Relaxed point defects in KAgLa2Te4 (P2/m)

Each is one defect in a periodic cell, named by the atoms that it adds and removes. Nearby atoms may have rearranged, and its site needn't be the most stable one. Unless it was free, the lattice is the bulk crystal's, which may come from another functional.

Ag in place of one Te atom (Ag9K8La16Te31, charge +2, atomic moments summing to 0.4 μB), loosely relaxed in r2SCAN+rVV10:
64
Lattice="8.0443 -9.3041 -0.0601 8.0443 9.3041 -0.0601 -2.7944 0 15.3464" pbc="T T T"
Ag 7.454 -2.208 0.412
Ag 9.267 -4.644 0.907
Ag 9.148 -0.055 0.941
Ag 9.211 4.63 0.912
Ag 1.122 0.006 0.97
Te 2.546 -2.315 1.726
Te 10.65 -2.33 1.724
Te 14.524 0.03 1.703
Te 2.567 2.308 1.748
Te 10.57 2.286 1.677
Te 6.549 -4.561 1.777
Te 6.521 4.587 1.769
La 7.903 -6.982 3.492
La 3.857 -4.635 3.543
La 11.922 0.02 3.548
La 7.864 6.982 3.46
La 3.705 -0.015 3.606
La 8.001 2.402 3.568
La 3.906 4.615 3.593
La 8.057 -2.399 3.682
Te 5.244 -6.929 5.33
Te 5.263 -2.273 5.257
Te 9.249 0.031 5.344
Te 5.279 2.229 5.272
Te 9.271 4.677 5.325
Te 9.304 -4.705 5.375
Te 1.173 -0.003 5.4
Te 5.243 6.97 5.351
K 6.606 -4.62 7.641
K 10.655 -2.306 7.625
K 14.645 0.027 7.592
K 10.652 2.354 7.621
K 6.618 4.656 7.641
K 2.612 -2.298 7.678
K 6.617 0.001 7.656
K 2.628 2.315 7.687
Te 12.02 0.03 9.84
Te 7.993 -6.933 9.899
Te 3.96 -4.613 9.913
Te 8.001 -2.31 9.905
Te 3.965 0.027 9.927
Te 7.994 2.348 9.901
Te 3.97 4.678 9.907
Te 8.006 7.009 9.908
La 9.391 0.02 11.648
La 5.304 -6.953 11.728
La 9.388 -4.624 11.673
La 5.327 -2.295 11.708
La 1.305 0.061 11.715
La 5.318 2.371 11.728
La 9.358 4.664 11.655
La 5.316 7.013 11.738
Te 6.726 -4.615 13.458
Te 10.659 -2.296 13.505
Te -1.324 0.041 13.52
Te 6.738 0.042 13.481
Te 10.644 2.35 13.502
Te 6.732 4.688 13.463
Te 2.611 -2.254 13.622
Te 2.627 2.344 13.624
Ag 4.03 -4.668 14.229
Ag 12.071 0.033 14.22
Ag 4.078 0.096 14.287
Ag 4.041 4.697 14.277

Ag in place of one Te atom (Ag9K8La16Te31, charge -2, atomic moments summing to 0.4 μB), relaxed in r2SCAN+rVV10:
64
Lattice="8.0443 -9.3041 -0.0601 8.0443 9.3041 -0.0601 -2.7944 0 15.3464" pbc="T T T"
Ag 9.251 0.063 0.926
Ag 9.252 4.59 0.927
Ag 9.408 -4.67 1.177
Ag 1.361 0.024 1.228
Te 10.726 -2.191 1.646
Te 6.546 -4.595 1.724
Te 2.67 -2.454 1.712
Te 14.597 -0.055 1.668
Ag 2.687 2.327 1.686
Te 10.706 2.326 1.706
Te 6.57 0.008 1.754
Te 6.569 4.646 1.755
La 8.173 -6.972 3.287
La 8.044 -2.356 3.456
La 3.869 -0.009 3.51
La 12.033 0.011 3.531
La 7.986 2.326 3.497
La 3.868 4.665 3.51
La 8.038 7.006 3.462
La 3.99 -4.66 3.586
Te 5.425 -6.978 5.299
Te 9.331 -4.652 5.344
Te 5.34 -2.316 5.326
Te 9.322 0.001 5.325
Te 5.294 2.326 5.298
Te 9.323 4.646 5.326
Te 5.337 6.971 5.332
Te 1.285 0.002 5.402
K 10.683 -2.326 7.546
K 10.731 2.324 7.524
K 6.669 -4.658 7.571
K 2.64 -2.328 7.604
K -1.375 0.004 7.633
K 6.635 0.005 7.563
K 2.638 2.325 7.607
K 6.635 4.645 7.564
Te 12.041 0.002 9.819
Te 7.995 2.324 9.837
Te 7.994 -6.981 9.879
Te 3.999 -4.659 9.88
Te 7.983 -2.328 9.869
Te 3.966 -0.025 9.899
Te 3.964 4.674 9.898
Te 7.985 6.975 9.868
La 9.38 0.001 11.604
La 9.381 4.645 11.604
La 5.324 -6.982 11.748
La 9.339 -4.652 11.657
La 1.296 -0.007 11.716
La 5.291 2.326 11.688
La 5.324 7.008 11.748
La 5.324 -2.36 11.752
Te 10.659 -2.322 13.448
Te 6.729 0.017 13.417
Te 6.727 4.632 13.417
Te 6.732 -4.69 13.528
Te 2.612 -2.335 13.506
Te 2.618 2.323 13.54
Te 10.646 2.323 13.451
Te -1.31 0.031 13.587
Ag 12.066 0.001 14.219
Ag 4.021 -4.656 14.277
Ag 4.035 -0.014 14.277
Ag 4.034 4.661 14.279

Ag in place of one La atom (Ag9K8La15Te32, charge -2), loosely relaxed in r2SCAN+rVV10:
64
Lattice="8.0443 -9.3041 -0.0601 8.0443 9.3041 -0.0601 -2.7944 0 15.3464" pbc="T T T"
Ag 9.3 -4.727 0.961
Ag 1.225 -0.008 0.994
Ag 9.172 -0.008 0.964
Ag 9.292 4.71 0.961
Te 10.657 -2.331 1.663
Te 14.607 -0.004 1.692
Te 10.654 2.319 1.664
Te 6.566 -4.68 1.751
Te 2.628 -2.311 1.764
Te 6.496 -0.005 1.782
Te 2.631 2.296 1.768
Te 6.559 4.664 1.752
La 7.91 -2.291 3.443
La 7.908 2.281 3.443
La 8.05 -7.005 3.47
La 3.889 -4.582 3.525
La 11.955 -0.008 3.478
La 3.887 4.572 3.528
La 8.047 6.993 3.468
Ag 3.944 0.009 4.981
Te 5.278 -6.973 5.297
Te 9.289 -4.633 5.312
Te 9.312 -0.002 5.314
Te 9.295 4.624 5.309
Te 5.283 6.966 5.299
Te 5.327 -2.387 5.367
Te 1.193 -0.004 5.435
Te 5.336 2.392 5.379
K 10.673 -2.333 7.517
K 6.642 -0.003 7.541
K 14.657 -0.002 7.498
K 10.672 2.328 7.517
K 6.643 -4.68 7.566
K 2.625 -2.332 7.568
K 2.625 2.328 7.571
K 6.653 4.683 7.57
Te 8.008 -2.335 9.846
Te 12.026 -0.003 9.799
Te 8.01 2.326 9.845
Te 8.005 -6.987 9.859
Te 3.977 -4.66 9.863
Te 3.981 -0.003 9.853
Te 3.979 4.653 9.862
Te 8.006 6.981 9.86
La 9.379 -4.66 11.627
La 9.378 -0.005 11.611
La 9.377 4.653 11.627
La 5.317 -6.98 11.695
La 5.315 -2.326 11.688
La 1.343 -0.004 11.687
La 5.315 2.316 11.687
La 5.317 6.973 11.696
Te 6.721 -4.65 13.415
Te 10.673 -2.329 13.442
Te 6.737 -0.006 13.415
Te 10.672 2.32 13.441
Te 6.72 4.639 13.414
Te 2.636 -2.324 13.496
Te -1.315 -0.001 13.471
Te 2.636 2.316 13.493
Ag 12.092 -0.004 14.233
Ag 4.034 -4.651 14.295
Ag 4.034 4.644 14.299
Ag 4.056 -0.001 14.356

Ag in place of one La atom (Ag9K8La15Te32, charge -1, atomic moments summing to 0.7 μB), loosely relaxed in r2SCAN+rVV10:
64
Lattice="8.0443 -9.3041 -0.0601 8.0443 9.3041 -0.0601 -2.7944 0 15.3464" pbc="T T T"
Ag 9.295 -4.735 0.944
Ag 9.309 4.747 0.95
Ag 1.248 0.006 0.984
Ag 9.103 -0.006 0.985
Te 10.632 -2.322 1.627
Te 10.63 2.318 1.625
Te 6.571 -4.682 1.741
Te 2.652 -2.282 1.739
Te 14.62 -0.005 1.683
Te 2.647 2.296 1.728
Te 6.572 4.672 1.744
Te 6.421 -0.011 1.808
La 7.917 -2.296 3.444
La 7.911 2.285 3.431
La 8.044 -7.003 3.462
La 3.883 -4.6 3.508
La 11.939 0.002 3.452
La 3.899 4.607 3.515
La 8.049 6.994 3.452
Ag 3.936 -0.013 4.811
Te 5.28 -6.968 5.254
Te 9.297 -4.637 5.28
Te 5.323 -2.399 5.331
Te 9.308 0.003 5.291
Te 5.312 2.385 5.325
Te 9.298 4.636 5.281
Te 5.285 6.978 5.26
Te 1.2 0.003 5.39
K 10.673 -2.334 7.529
K 14.656 -0.003 7.5
K 10.675 2.332 7.53
K 6.662 -4.693 7.578
K 2.624 -2.333 7.584
K 6.652 -0.004 7.556
K 2.624 2.327 7.583
K 6.659 4.682 7.574
Te 12.028 -0.007 9.82
Te 8.009 -6.996 9.878
Te 3.992 -4.654 9.889
Te 8.008 -2.337 9.875
Te 3.992 -0.004 9.872
Te 8.008 2.323 9.874
Te 3.988 4.639 9.889
Te 8.011 6.984 9.876
La 9.386 -4.663 11.645
La 9.376 -0.005 11.639
La 9.384 4.649 11.642
La 5.317 -6.988 11.712
La 5.317 -2.323 11.72
La 1.351 -0.006 11.701
La 5.32 2.311 11.724
La 5.319 6.966 11.715
Te 6.73 -4.666 13.442
Te 6.731 4.641 13.438
Te 2.63 -2.329 13.53
Te 10.679 -2.33 13.468
Te -1.306 -0.013 13.497
Te 6.726 -0.013 13.459
Te 2.63 2.319 13.532
Te 10.679 2.32 13.466
Ag 12.095 -0.001 14.232
Ag 4.038 -4.649 14.295
Ag 4.042 4.643 14.3
Ag 4.022 -0.004 14.374

La in place of one Te atom (Ag8K8La17Te31, charge +1), relaxed in r2SCAN+rVV10:
64
Lattice="8.0443 -9.3041 -0.0601 8.0443 9.3041 -0.0601 -2.7944 0 15.3464" pbc="T T T"
La 3.246 2.323 0.193
Ag 9.059 0.053 0.939
Ag 9.063 4.599 0.938
Ag 9.515 -4.882 1.431
Ag 1.47 0.227 1.489
Te 10.55 -2.194 1.692
Te 14.628 -0.045 1.707
Te 6.314 0.091 1.734
Te 10.539 2.326 1.671
Te 6.317 4.562 1.735
Te 6.584 -4.609 1.768
Te 2.51 -2.458 1.753
La 8.053 -6.98 3.409
La 3.897 -4.712 3.549
La 7.899 -2.281 3.515
La 11.942 0.059 3.488
La 7.874 2.325 3.535
La 7.9 6.931 3.514
La 3.786 -0.185 3.696
La 3.785 4.835 3.694
Te 5.351 -6.98 5.29
Te 9.256 0.03 5.322
Te 5.103 2.324 5.25
Te 9.254 4.618 5.322
Te 9.214 -4.615 5.378
Te 5.247 -2.407 5.38
Te 1.17 -0.041 5.438
Te 5.247 7.055 5.378
K 10.745 2.324 7.541
K 6.627 -9.28 7.636
K 6.627 -4.681 7.636
K 10.634 -2.277 7.596
K 6.614 0.009 7.569
K 6.612 4.638 7.567
K 2.59 -2.379 7.657
K 2.589 2.325 7.658
Te 8.085 2.323 9.835
Te 8.018 -6.98 9.928
Te 7.982 -2.303 9.906
Te 4.021 -0.053 9.913
Te 12.083 0.002 9.899
Te 4.023 4.701 9.911
Te 7.983 6.949 9.905
Te 4.04 -4.659 9.96
La 9.404 -4.595 11.59
La 1.356 -0.063 11.649
La 5.435 2.323 11.605
La 9.421 0.009 11.665
La 9.422 4.635 11.664
La 5.349 -6.98 11.768
La 5.357 -2.348 11.793
La 5.356 6.994 11.791
Te 2.777 2.322 13.373
Te 10.685 -2.317 13.495
Te 6.753 0.024 13.457
Te 10.698 2.321 13.505
Te 6.754 4.623 13.457
Te 2.639 -2.343 13.553
Te 6.838 -4.741 13.657
Te -1.206 0.082 13.717
Ag 4.064 -4.661 14.335
Ag 4.077 -0.062 14.305
Ag 12.108 0.002 14.274
Ag 4.077 4.703 14.304

La in place of one Te atom (Ag8K8La17Te31, charge +3), relaxed in r2SCAN+rVV10:
64
Lattice="8.0443 -9.3041 -0.0601 8.0443 9.3041 -0.0601 -2.7944 0 15.3464" pbc="T T T"
La 4.106 -0.003 -0.002
Ag 9.332 -4.654 0.93
Ag 9.331 4.665 0.934
Ag 1.02 0.008 0.971
Te 10.651 -2.331 1.701
Ag 6.787 0.005 1.732
Te 14.552 0.002 1.718
Te 10.65 2.339 1.703
Te 6.632 -4.647 1.766
Te 2.672 -2.214 1.815
Te 2.678 2.22 1.813
Te 6.631 4.657 1.768
La 11.901 0.001 3.48
La 7.942 -6.999 3.556
La 3.985 -4.707 3.571
La 8.096 -2.441 3.573
La 8.096 2.447 3.575
La 3.985 4.715 3.571
La 7.941 7.004 3.559
La 3.948 0 3.965
Te 5.313 -7.002 5.34
Te 9.379 -4.708 5.331
Te 9.284 0.003 5.283
Te 9.382 4.712 5.334
Te 5.311 7.005 5.344
Te 5.397 -2.37 5.372
Te 5.394 2.374 5.366
Te 1.249 0.002 5.475
K 6.709 -4.669 7.628
K 10.743 -2.331 7.59
K 6.782 0 7.632
K 10.746 2.329 7.59
K 6.71 4.665 7.627
K 2.727 -2.346 7.672
K -1.396 0 7.694
K 2.727 2.345 7.67
Te 8.076 -6.941 9.863
Te 4.076 -4.59 9.94
Te 8.127 -2.343 9.888
Te 4.179 -0.004 9.871
Te 12.124 -0.003 9.855
Te 8.13 2.335 9.886
Te 4.078 4.584 9.938
Te 8.076 6.932 9.862
La 1.464 -0.006 11.361
La 9.475 -4.629 11.641
La 9.474 4.62 11.643
La 5.363 -6.925 11.67
La 5.537 -2.296 11.74
La 9.495 -0.004 11.663
La 5.539 2.288 11.737
La 5.367 6.916 11.67
Te 6.85 -4.692 13.471
Te 10.778 -2.352 13.497
Te -1.206 -0.004 13.459
Te 6.958 -0.004 13.547
Te 10.777 2.344 13.498
Te 6.849 4.68 13.473
Te 2.77 -2.238 13.574
Te 2.772 2.23 13.573
Ag 12.109 -0.005 14.238
Ag 4.169 -4.679 14.308
Ag 4.386 -0.003 14.277
Ag 4.167 4.669 14.307

La in place of one Te atom (Ag8K8La17Te31, charge +5), relaxed in r2SCAN+rVV10:
64
Lattice="8.0443 -9.3041 -0.0601 8.0443 9.3041 -0.0601 -2.7944 0 15.3464" pbc="T T T"
Ag 10.32 -0.003 0.634
Ag 9.358 -4.675 0.948
Ag 0.994 -0.003 1.046
Ag 9.365 4.671 0.956
Te 6.671 -4.605 1.797
Te 10.763 -2.403 1.782
Te 14.515 -0.002 1.772
Te 10.766 2.396 1.784
Te 6.675 4.598 1.798
Te 2.683 -2.187 1.852
Te 2.682 2.184 1.852
La 7.906 -6.995 3.587
La 4.043 -4.629 3.637
La 4.044 4.626 3.636
La 7.906 6.99 3.584
La 8.174 -2.52 3.669
La 11.96 -0.004 3.656
La 8.176 2.512 3.671
La 3.683 -0.002 4.09
Te 5.422 -2.281 5.343
Te 9.251 -0.006 5.306
Te 5.423 2.278 5.342
Te 5.309 -6.951 5.408
Te 9.418 -4.752 5.371
Te 9.419 4.745 5.372
Te 5.312 6.945 5.408
Te 1.087 -0.003 5.611
K 6.667 -4.621 7.634
K 10.687 -2.311 7.623
K 10.687 2.309 7.625
K 6.67 4.618 7.636
K 2.693 -2.331 7.744
K 6.712 0.001 7.689
K 14.553 -0.001 7.655
K 2.695 2.331 7.742
Te 7.952 -6.899 9.858
Te 3.985 -4.655 9.918
Te 8.051 -2.316 9.889
Te 12.018 0.002 9.914
Te 8.052 2.318 9.892
Te 3.987 4.658 9.915
Te 7.952 6.901 9.86
Te 4.069 0.002 10.018
La 1.227 0.002 11.333
La 9.387 -4.608 11.629
La 9.385 4.609 11.633
La 5.271 -6.946 11.72
La 5.459 -2.454 11.674
La 9.409 0 11.701
La 5.46 2.458 11.676
La 5.271 6.948 11.721
Ag 3.973 0.002 13.186
Te 6.692 0 13.434
Te 6.785 -4.719 13.507
Te -1.272 0.002 13.545
Te 6.782 4.722 13.512
Te 2.608 -2.335 13.61
Te 10.669 -2.337 13.552
Te 2.607 2.335 13.611
Te 10.669 2.339 13.55
Ag 4.099 -4.701 14.315
Ag 12.017 0.002 14.295
Ag 4.093 4.701 14.311
La 1.303 0 15.287

La in place of one Te atom (Ag8K8La17Te31, charge -1), loosely relaxed in r2SCAN+rVV10:
64
Lattice="8.0443 -9.3041 -0.0601 8.0443 9.3041 -0.0601 -2.7944 0 15.3464" pbc="T T T"
La 4.319 -0.001 -0.019
Ag 9.367 -4.66 0.982
Ag 1.106 0.004 0.974
Ag 9.355 4.66 0.985
Te 10.688 -2.3 1.693
Te 14.613 -0.001 1.707
Te 10.683 2.299 1.694
Te 6.627 -4.634 1.751
Te 2.711 -2.241 1.8
Te 2.714 2.245 1.802
Te 6.62 4.629 1.752
Ag 6.568 0.006 2.141
La 8.012 -6.973 3.525
La 8.015 -2.264 3.47
La 11.939 -0.001 3.489
La 8.018 2.273 3.484
La 8.013 6.969 3.523
La 3.959 -4.708 3.561
La 3.963 4.708 3.568
La 4.025 -0.001 3.909
Te 5.352 -6.991 5.33
Te 9.342 -4.634 5.302
Te 9.347 4.64 5.311
Te 5.356 6.993 5.332
Te 5.37 -2.45 5.417
Te 9.394 -0.002 5.358
Te 5.366 2.448 5.426
Te 1.225 0.001 5.458
K 6.727 -4.68 7.617
K 2.685 -2.342 7.649
K 10.747 -2.349 7.561
K 6.753 -0.002 7.576
K 2.68 2.347 7.647
K 10.745 2.346 7.562
K 6.73 4.676 7.62
K -1.379 0.001 7.682
Te 8.045 -6.945 9.843
Te 4.138 0 9.843
Te 12.12 -0.003 9.812
Te 8.046 6.944 9.843
Te 4.071 -4.62 9.899
Te 8.101 -2.333 9.853
Te 8.101 2.327 9.854
Te 4.072 4.621 9.9
La 1.425 -0.001 11.513
La 9.46 -4.653 11.629
La 9.478 -0.002 11.623
La 9.453 4.646 11.629
La 5.38 -6.961 11.686
La 5.469 -2.29 11.724
La 5.467 2.289 11.722
La 5.38 6.955 11.69
Te 6.923 -0.002 13.437
Te 6.825 -4.7 13.47
Te 2.766 -2.289 13.465
Te 10.743 -2.348 13.476
Te -1.213 -0.001 13.483
Te 2.769 2.284 13.473
Te 10.754 2.343 13.474
Te 6.827 4.698 13.475
Ag 12.13 -0.006 14.171
Ag 4.114 -4.641 14.26
Ag 4.115 4.641 14.261
Ag 4.639 -0.007 14.953

La in place of one Te atom (Ag8K8La17Te31, charge +2, atomic moments summing to 0.5 μB), relaxed in r2SCAN+rVV10:
64
Lattice="8.0443 -9.3041 -0.0601 8.0443 9.3041 -0.0601 -2.7944 0 15.3464" pbc="T T T"
La 4.155 -0.003 0.033
Ag 9.326 -4.648 0.936
Ag 9.321 4.653 0.937
Ag 1.037 0.008 0.989
Te 10.652 -2.323 1.706
Ag 6.834 0.002 1.749
Te 14.553 0.002 1.715
Te 10.65 2.327 1.705
Te 6.622 -4.634 1.765
Te 2.646 -2.252 1.796
Te 2.655 2.255 1.794
Te 6.617 4.638 1.766
La 7.954 -6.996 3.542
La 11.906 0.002 3.488
La 7.95 6.998 3.543
La 3.976 -4.695 3.563
La 8.088 -2.434 3.572
La 8.087 2.437 3.573
La 3.975 4.699 3.566
La 3.932 0.001 3.885
Te 5.314 -6.994 5.338
Te 9.374 -4.703 5.335
Te 9.285 0.001 5.295
Te 9.376 4.705 5.334
Te 5.312 6.998 5.34
Te 5.389 -2.364 5.36
Te 1.241 0.001 5.448
Te 5.389 2.364 5.359
K 6.713 -4.669 7.626
K 10.746 -2.334 7.589
K 6.756 -0.001 7.636
K 10.748 2.334 7.589
K 6.714 4.667 7.625
K 2.725 -2.326 7.669
K -1.379 0 7.689
K 2.726 2.325 7.668
Te 12.125 -0.002 9.842
Te 8.081 -6.952 9.864
Te 4.085 -4.598 9.93
Te 8.127 -2.346 9.886
Te 4.149 -0.002 9.899
Te 8.129 2.341 9.885
Te 4.085 4.596 9.927
Te 8.081 6.948 9.865
La 1.442 -0.004 11.498
La 9.483 -4.648 11.641
La 9.481 4.64 11.642
La 5.379 -6.938 11.678
La 5.524 -2.296 11.74
La 9.496 -0.003 11.658
La 5.525 2.292 11.738
La 5.378 6.933 11.678
Te 6.855 -4.698 13.469
Te 10.773 -2.354 13.489
Te -1.228 -0.004 13.484
Te 6.957 -0.002 13.522
Te 10.773 2.346 13.49
Te 6.854 4.692 13.47
Te 2.792 -2.263 13.573
Te 2.794 2.255 13.57
Ag 12.112 -0.004 14.226
Ag 4.167 -4.673 14.296
Ag 4.398 -0.004 14.323
Ag 4.166 4.664 14.296

La in place of one Te atom (Ag8K8La17Te31, charge +4, atomic moments summing to 0.4 μB), relaxed in r2SCAN+rVV10:
64
Lattice="8.0443 -9.3041 -0.0601 8.0443 9.3041 -0.0601 -2.7944 0 15.3464" pbc="T T T"
La 4.193 0 0.049
Ag 10.311 -0.001 0.633
Ag 9.324 -4.67 0.964
Ag 9.324 4.667 0.968
Ag 1.02 0.002 1.067
Te 6.632 -4.581 1.8
Te 10.732 -2.393 1.793
Te 2.631 -2.247 1.817
Te 14.512 -0.001 1.756
Te 2.634 2.247 1.82
Te 10.733 2.391 1.791
Te 6.631 4.578 1.802
La 7.917 -6.996 3.566
La 4.012 -4.619 3.636
La 4.014 4.619 3.637
La 7.919 6.992 3.566
La 8.138 -2.504 3.677
La 11.957 -0.001 3.653
La 8.138 2.499 3.677
La 3.766 -0.003 3.967
Te 9.249 -0.003 5.325
Te 5.302 -6.946 5.396
Te 9.395 -4.743 5.379
Te 5.405 -2.301 5.365
Te 5.406 2.297 5.363
Te 9.395 4.737 5.381
Te 5.302 6.946 5.397
Te 1.124 -0.001 5.518
K 6.666 -4.644 7.636
K 10.691 -2.318 7.615
K 14.607 0 7.614
K 10.693 2.316 7.616
K 6.668 4.642 7.636
K 2.679 -2.292 7.721
K 6.681 0 7.685
K 2.68 2.292 7.72
Te 7.971 -6.928 9.876
Te 3.991 -4.661 9.917
Te 8.054 -2.325 9.883
Te 12.048 0.001 9.886
Te 8.055 2.325 9.883
Te 3.994 4.66 9.916
Te 7.971 6.928 9.877
Te 4.053 0.002 10.034
La 1.233 0.001 11.458
La 9.391 -4.622 11.634
La 9.389 4.621 11.637
La 5.294 -6.966 11.738
La 5.454 -2.453 11.677
La 9.429 -0.002 11.67
La 5.457 2.454 11.678
La 5.294 6.966 11.736
Ag 4.018 0.002 13.259
Te 6.732 -0.002 13.417
Te 6.787 -4.717 13.507
Te 10.666 -2.336 13.538
Te 10.666 2.334 13.536
Te 6.786 4.717 13.51
Te 2.637 -2.342 13.609
Te -1.273 0 13.582
Te 2.638 2.342 13.61
Ag 4.096 -4.706 14.316
Ag 12.039 0 14.275
Ag 4.095 4.704 14.316

La in place of one K atom (Ag8K7La17Te32, charge +2), relaxed in r2SCAN+rVV10:
64
Lattice="8.0443 -9.3041 -0.0601 8.0443 9.3041 -0.0601 -2.7944 0 15.3464" pbc="T T T"
Ag 9.273 -4.661 0.923
Ag 9.246 -0.006 0.923
Ag 9.245 4.664 0.924
Ag 1.228 0.017 0.984
Te 10.654 -2.331 1.698
Te 14.632 -0.005 1.724
Te 10.625 2.329 1.693
Te 6.588 -4.639 1.784
Te 2.608 -2.313 1.757
Te 6.565 -0.007 1.806
Te 2.639 2.33 1.76
Te 6.564 4.666 1.806
La 7.964 -6.975 3.488
La 7.979 -2.325 3.538
La 11.959 0.01 3.514
La 7.978 2.33 3.533
La 7.978 6.984 3.537
La 3.914 -4.655 3.573
La 3.913 -0.016 3.573
La 3.914 4.676 3.573
Te 5.305 -6.973 5.327
Te 5.288 -2.321 5.337
Te 9.308 0.006 5.324
Te 9.308 4.653 5.324
Te 5.29 6.978 5.338
Te 9.375 -4.762 5.493
Te 5.153 2.329 5.51
Te 1.329 0.116 5.552
K 14.628 -0.028 7.544
K 6.585 -4.614 7.605
K 2.623 -2.393 7.64
K 10.668 -2.253 7.581
K 6.707 -0.029 7.616
La 2.623 2.329 7.642
K 10.669 2.329 7.581
K 6.707 4.687 7.617
Te 8.136 -6.975 9.712
Te 3.918 0.115 9.729
Te 3.918 4.544 9.729
Te 12.028 0.006 9.839
Te 3.984 -4.65 9.898
Te 8.003 -2.325 9.885
Te 7.988 2.33 9.895
Te 8.002 6.985 9.884
La 9.378 -4.629 11.649
La 9.377 0.01 11.649
La 9.377 4.649 11.649
La 5.314 -6.974 11.689
La 5.314 -2.319 11.685
La 1.334 -0.015 11.709
La 5.327 2.33 11.733
La 5.314 6.979 11.685
Te 6.726 -4.638 13.417
Te 6.704 -0.005 13.439
Te 6.704 4.664 13.439
Te 2.64 -2.313 13.524
Te 10.684 -2.332 13.463
Te -1.317 -0.007 13.477
Te 2.61 2.329 13.522
Te 10.711 2.33 13.47
Ag 12.091 -0.005 14.239
Ag 4.045 -4.638 14.3
Ag 4.02 0.018 14.301
Ag 4.02 4.643 14.301

La in place of one K atom (Ag8K7La17Te32, charge +1, atomic moments summing to 0.4 μB), relaxed in r2SCAN+rVV10:
64
Lattice="8.0443 -9.3041 -0.0601 8.0443 9.3041 -0.0601 -2.7944 0 15.3464" pbc="T T T"
Ag 9.277 -4.663 0.925
Ag 9.229 -0.013 0.931
Ag 9.232 4.674 0.933
Ag 1.232 0.02 0.986
Te 10.654 -2.328 1.708
Te 14.629 -0.003 1.721
Te 10.604 2.329 1.703
Te 6.586 -4.64 1.782
Te 2.614 -2.313 1.764
Te 6.544 -0.015 1.802
Te 2.65 2.331 1.774
Te 6.547 4.675 1.802
La 7.97 -6.974 3.492
La 7.975 -2.329 3.54
La 11.951 0.015 3.515
La 7.938 2.33 3.541
La 7.98 6.992 3.543
La 3.904 -4.657 3.573
La 3.899 -0.008 3.623
La 3.907 4.675 3.614
Te 5.3 -6.974 5.33
Te 5.288 -2.334 5.35
Te 9.304 0.004 5.331
Te 9.306 4.655 5.331
Te 5.289 6.995 5.349
Te 9.35 -4.76 5.495
Te 5.177 2.335 5.501
Te 1.298 0.112 5.555
K 6.592 -4.623 7.613
K 2.623 -2.381 7.641
K 10.669 -2.264 7.581
K 6.699 -0.02 7.607
K 14.637 -0.022 7.555
La 2.624 2.328 7.641
K 10.668 2.329 7.581
K 6.7 4.681 7.607
Te 8.115 -6.979 9.719
Te 3.942 0.113 9.727
Te 3.949 4.547 9.727
Te 12.031 0.004 9.832
Te 3.989 -4.649 9.893
Te 8.004 -2.311 9.872
Te 7.993 2.328 9.893
Te 8.004 6.967 9.873
La 9.391 -4.635 11.6
La 9.386 4.645 11.648
La 5.355 -6.976 11.681
La 5.318 -2.316 11.682
La 1.34 -0.016 11.667
La 9.388 0.012 11.65
La 5.32 2.33 11.73
La 5.313 6.97 11.679
Te 6.747 -4.631 13.42
Te 6.705 -0.004 13.44
Te 6.707 4.661 13.441
Te 2.64 -2.315 13.514
Te 10.68 -2.33 13.458
Te -1.298 -0.018 13.481
Te 2.595 2.33 13.508
Te 10.733 2.33 13.459
Ag 12.106 -0.013 14.229
Ag 4.062 -4.63 14.291
Ag 4.013 0.022 14.298
Ag 4.015 4.64 14.297

La in place of one Ag atom (Ag7K8La17Te32, charge +2), relaxed in r2SCAN+rVV10:
64
Lattice="8.0443 -9.3041 -0.0601 8.0443 9.3041 -0.0601 -2.7944 0 15.3464" pbc="T T T"
La 1.651 0.001 0.56
Ag 9.258 -4.645 0.915
Ag 9.259 4.642 0.916
Ag 9.225 -0.002 0.95
Te 14.877 -0.004 1.628
Te 10.694 -2.33 1.655
Te 10.695 2.328 1.654
Te 6.601 -4.713 1.805
Te 6.525 -0.002 1.818
Te 6.6 4.711 1.803
Te 2.775 -2.431 1.945
Te 2.773 2.428 1.954
La 11.972 -0.002 3.438
La 8.013 -2.33 3.492
La 8.012 2.326 3.492
La 8.01 -6.909 3.674
La 4.009 -4.783 3.688
La 4.009 4.781 3.688
La 8.013 6.904 3.67
La 4.097 -0.002 3.9
Te 9.37 -0.002 5.276
Te 5.331 -7.09 5.385
Te 9.367 -4.617 5.365
Te 5.377 -2.41 5.423
Te 1.291 -0.004 5.429
Te 5.377 2.405 5.422
Te 9.367 4.611 5.365
Te 5.334 7.085 5.385
K 10.626 -2.318 7.597
K 6.734 -0.002 7.641
K 10.625 2.314 7.598
K 6.657 -4.678 7.656
K 2.617 -2.304 7.65
K -1.392 -0.002 7.736
K 2.617 2.297 7.65
K 6.657 4.673 7.655
Te 3.888 -4.548 9.842
Te 11.929 -0.001 9.77
Te 3.887 4.546 9.837
Te 7.974 -6.971 9.855
Te 7.943 -2.351 9.913
Te 4.039 -0.004 9.874
Te 7.945 2.347 9.911
Te 7.974 6.966 9.854
La 5.162 -6.86 11.518
La 5.162 6.856 11.517
La 9.308 -4.68 11.649
La 1.399 -0.003 11.576
La 9.309 -0.003 11.622
La 9.308 4.676 11.651
La 5.288 -2.323 11.766
La 5.287 2.321 11.758
Te -1.508 -0.003 12.989
Te 10.615 -2.349 13.442
Te 10.615 2.343 13.443
Te 6.649 -4.744 13.454
Te 6.695 0.001 13.484
Te 6.647 4.739 13.452
Te 2.55 -2.294 13.567
Te 2.548 2.289 13.565
Ag 11.942 -0.004 14.115
Ag 3.954 -4.636 14.299
Ag 4.008 0 14.319
Ag 3.952 4.63 14.297
